Relaxed structures: Fd-3m ZnGa2O4(110) on Fm-3m PbF2(110)

1 cell of ZnGa2O4(110) on 2 of PbF2(110), with [1-10] along [001]; the film is strained by +0.1% and +0.1% in the plane and +0.0% along its normal. The learned potential PET-MAD placed the film on the substrate, for up to three pairs of terminations. DFT then relaxed up to 6 Å on each side of the interface, with the rest of the substrate held and the rest of the film rigid, and the same atoms of each slab alone.

The interface (36 F, 28 Ga, 56 O, 18 Pb and 14 Zn atoms), relaxed in r2SCAN+rVV10:
152
Lattice="0 5.8937 0 -8.335 0 0 0 0 51.84" pbc="T T F"
Pb -4.185 5.891 6.535
Pb -0.018 5.891 6.535
F -6.25 1.389 6.598
F -2.082 1.389 6.598
F -6.251 4.497 6.577
F -2.084 4.497 6.577
F -4.168 1.4 8.439
F -0.001 1.4 8.439
Pb -6.255 2.947 8.415
Pb -2.087 2.947 8.415
F -4.171 4.49 8.434
F -0.004 4.49 8.434
F -6.248 4.429 10.645
F -2.081 4.429 10.645
F -6.252 1.457 10.652
F -2.084 1.457 10.652
Pb -4.172 5.891 10.66
Pb -0.005 5.891 10.66
F -4.168 1.473 12.717
F 0 1.473 12.717
Pb -6.251 2.947 12.717
Pb -2.084 2.947 12.717
F -4.168 4.42 12.717
F 0 4.42 12.717
Pb -4.168 0 14.801
Pb 0 0 14.801
F -6.251 1.473 14.801
F -2.084 1.473 14.801
F -6.251 4.42 14.801
F -2.084 4.42 14.801
F -4.168 1.473 16.885
F 0 1.473 16.885
Pb -6.251 2.947 16.885
Pb -2.084 2.947 16.885
F -4.168 4.42 16.885
F 0 4.42 16.885
F -6.22 1.432 18.936
F -2.124 1.463 18.934
F -6.265 4.42 18.947
Pb -4.175 5.886 18.935
Pb -8.31 0.034 18.985
F -2.067 4.426 18.957
F -0.043 1.762 20.724
Pb -2.055 2.958 20.997
F -4.06 1.45 21.116
Pb -6.29 2.882 21.091
F -4.163 4.617 21.15
F -8.319 4.558 21.354
F -6.326 0.976 22.485
Pb -4.314 0.032 22.999
F -2.056 1.611 23.136
F -6.106 4.309 23.084
F -2.172 4.389 23.153
Pb -8.102 5.314 23.533
O -0.132 3.241 24.426
Ga -1.972 2.955 24.512
O -3.927 2.939 24.737
Zn -7.201 2.943 25.836
O -6.028 1.406 26.023
O -2.123 1.631 26.01
O -2.192 4.326 26.03
O -6.022 4.518 26.035
Ga -4.179 1.628 26.113
Ga -4.184 4.291 26.11
Zn -1.252 0.014 26.367
O -4.119 0.027 27.205
Ga -6.207 0.017 27.308
O -3.941 2.956 27.481
Ga -1.954 2.971 27.477
O -8.156 0.015 27.585
O 0 2.963 27.585
Zn -3.049 0.018 28.916
O -6.253 1.329 28.912
Ga -8.209 1.499 28.927
O -1.874 1.608 28.925
O -1.873 4.322 28.93
Ga -8.204 4.426 28.928
O -6.249 4.597 28.916
Zn -5.193 2.962 28.987
O -8.133 0.016 30.253
O -8.327 2.964 30.253
Ga -6.147 0.017 30.387
Ga -1.979 2.963 30.386
O -4.16 0.017 30.519
O -3.966 2.962 30.519
Zn -0.94 0.019 31.857
O -6.046 1.352 31.857
Ga -4.063 1.489 31.857
O -2.079 1.628 31.857
Zn -7.186 2.961 31.857
O -2.075 4.303 31.857
Ga -4.063 4.436 31.857
O -6.051 4.569 31.857
O -4.16 0.017 33.195
O -3.966 2.962 33.195
Ga -6.146 0.016 33.328
Ga -1.98 2.963 33.329
O -8.133 0.015 33.461
O -8.327 2.963 33.461
Zn -3.019 0.014 34.799
O -6.243 1.356 34.799
Ga -8.231 1.489 34.799
O -1.883 1.622 34.799
Zn -5.108 2.966 34.799
O -1.879 4.299 34.799
Ga -8.23 4.436 34.799
O -6.247 4.574 34.799
O -8.133 0.016 36.137
O -8.327 2.964 36.137
Ga -6.147 0.017 36.271
Ga -1.979 2.963 36.27
O -4.16 0.017 36.403
O -3.966 2.962 36.403
Zn -0.94 0.019 37.741
O -6.046 1.352 37.741
Ga -4.063 1.489 37.742
O -2.079 1.628 37.741
Zn -7.186 2.961 37.742
O -2.075 4.303 37.741
Ga -4.063 4.436 37.741
O -6.051 4.569 37.741
O -4.16 0.017 39.079
O -3.966 2.962 39.079
Ga -6.146 0.016 39.212
Ga -1.98 2.963 39.213
O -8.133 0.015 39.345
O -8.327 2.963 39.345
Zn -5.2 2.963 40.615
Zn -3.065 0.015 40.69
O -6.245 1.329 40.689
Ga -8.191 1.504 40.674
O -1.874 1.595 40.655
O -1.875 4.33 40.655
Ga -8.192 4.421 40.674
O -6.245 4.598 40.69
O -8.129 0.017 42.014
O -0.026 2.963 42.025
O -3.935 2.963 42.133
Ga -1.973 2.962 42.054
Ga -6.203 0.017 42.33
O -4.141 0.017 42.4
Zn -1.158 0.014 43.275
Ga -4.185 1.623 43.504
O -2.171 1.566 43.535
Ga -4.186 4.303 43.502
O -2.176 4.357 43.532
O -6.016 1.447 43.584
O -6.015 4.48 43.582
Zn -7.243 2.963 43.896
O -3.81 2.963 44.904
Ga -1.918 2.964 44.863
O -0.228 2.974 45.283

The strained slab of Fd-3m ZnGa2O4(110) alone (28 Ga, 56 O and 14 Zn atoms), relaxed in r2SCAN+rVV10:
98
Lattice="0 5.8937 0 -8.335 0 0 0 0 34.56" pbc="T T F"
O -0.227 2.962 6.798
O -3.809 2.959 7.168
Ga -1.917 2.959 7.218
Zn -7.255 2.959 8.195
O -6.02 1.446 8.508
O -2.168 1.569 8.547
O -2.169 4.349 8.548
O -6.02 4.472 8.508
Ga -4.189 1.621 8.572
Ga -4.189 4.297 8.573
Zn -1.163 0.012 8.809
O -4.139 0.012 9.677
Ga -6.202 0.012 9.753
O -3.936 2.959 9.942
Ga -1.974 2.959 10.025
O -8.13 0.012 10.068
O -0.022 2.959 10.056
Zn -3.063 0.012 11.388
O -6.245 1.326 11.394
Ga -8.192 1.499 11.406
O -1.874 1.593 11.426
O -1.875 4.324 11.425
Ga -8.192 4.419 11.406
O -6.245 4.592 11.393
Zn -5.193 2.959 11.46
O -8.132 0.011 12.734
O -8.325 2.959 12.734
Ga -6.145 0.012 12.868
Ga -1.977 2.959 12.866
O -4.158 0.012 13
O -3.964 2.958 13
Zn -0.938 0.015 14.338
O -6.044 1.348 14.338
Ga -4.061 1.484 14.338
O -2.078 1.623 14.338
Zn -7.184 2.956 14.338
O -2.073 4.298 14.337
Ga -4.061 4.432 14.338
O -6.049 4.565 14.338
O -4.158 0.013 15.676
O -3.964 2.958 15.676
Ga -6.144 0.012 15.808
Ga -1.978 2.959 15.81
O -8.132 0.011 15.942
O -8.325 2.959 15.942
Zn -3.017 0.009 17.28
O -6.241 1.351 17.279
Ga -8.229 1.485 17.28
O -1.881 1.618 17.28
Zn -5.106 2.962 17.28
O -1.877 4.295 17.28
Ga -8.228 4.431 17.28
O -6.245 4.57 17.28
O -8.132 0.011 18.618
O -8.325 2.959 18.618
Ga -6.145 0.012 18.752
Ga -1.977 2.959 18.75
O -4.158 0.012 18.884
O -3.964 2.958 18.884
Zn -0.938 0.015 20.222
O -6.044 1.348 20.222
Ga -4.061 1.484 20.222
O -2.078 1.623 20.222
Zn -7.184 2.956 20.222
O -2.073 4.298 20.222
Ga -4.061 4.432 20.222
O -6.049 4.565 20.222
O -4.158 0.013 21.56
O -3.964 2.958 21.56
Ga -6.144 0.012 21.692
Ga -1.978 2.959 21.694
O -8.132 0.011 21.826
O -8.325 2.959 21.826
O -1.872 1.591 23.135
Zn -5.198 2.959 23.096
O -1.873 4.325 23.136
Zn -3.063 0.011 23.171
O -6.244 1.324 23.17
Ga -8.19 1.5 23.155
Ga -8.19 4.417 23.155
O -6.243 4.593 23.171
O -8.127 0.013 24.495
Ga -1.971 2.958 24.535
O -0.024 2.959 24.506
O -3.933 2.958 24.614
Ga -6.201 0.013 24.811
O -4.139 0.013 24.881
Zn -1.156 0.009 25.756
Ga -4.183 1.619 25.984
O -2.17 1.562 26.016
Ga -4.184 4.299 25.983
O -2.174 4.353 26.012
O -6.014 1.442 26.064
O -6.013 4.475 26.063
Zn -7.241 2.959 26.377
Ga -1.916 2.96 27.344
O -3.808 2.958 27.385
O -0.226 2.969 27.764
